Relaxed structures from a DFT study of the 180° domain wall on (11-20) in wurtzite GaN

They can include metastable forms and reference structures, such as a clean host or a free molecule. Learned potentials proposed many of the starting structures, and made any amorphous part.

The unit cell (GaN), relaxed in r2SCAN+rVV10:
{"group": "P6_3mc", "cell": {"a": 3.336, "c": 5.049}, "sites": [["Ga", "2b", "1/3", "2/3", 0.0561], ["N", "2b", "1/3", "2/3", 0.4439]]}

The unit cell (GaN), relaxed in LDA:
{"group": "P6_3mc", "cell": {"a": 3.31, "c": 5.015}, "sites": [["Ga", "2b", "1/3", "2/3", 0.0561], ["N", "2b", "1/3", "2/3", 0.4439]]}

The unit cell (GaN), relaxed in HSE06:
{"group": "P6_3mc", "cell": {"a": 3.344, "c": 5.054}, "sites": [["Ga", "2b", "1/3", "2/3", 0.056], ["N", "2b", "1/3", "2/3", 0.444]]}

The unit cell (GaN), relaxed in r2SCAN:
{"group": "P6_3mc", "cell": {"a": 3.343, "c": 5.063}, "sites": [["Ga", "2b", "1/3", "2/3", 0.0563], ["N", "2b", "1/3", "2/3", 0.4437]]}

The unit cell (GaN), relaxed in PBEsol:
{"group": "P6_3mc", "cell": {"a": 3.342, "c": 5.061}, "sites": [["Ga", "2b", "1/3", "2/3", 0.0561], ["N", "2b", "1/3", "2/3", 0.4439]]}
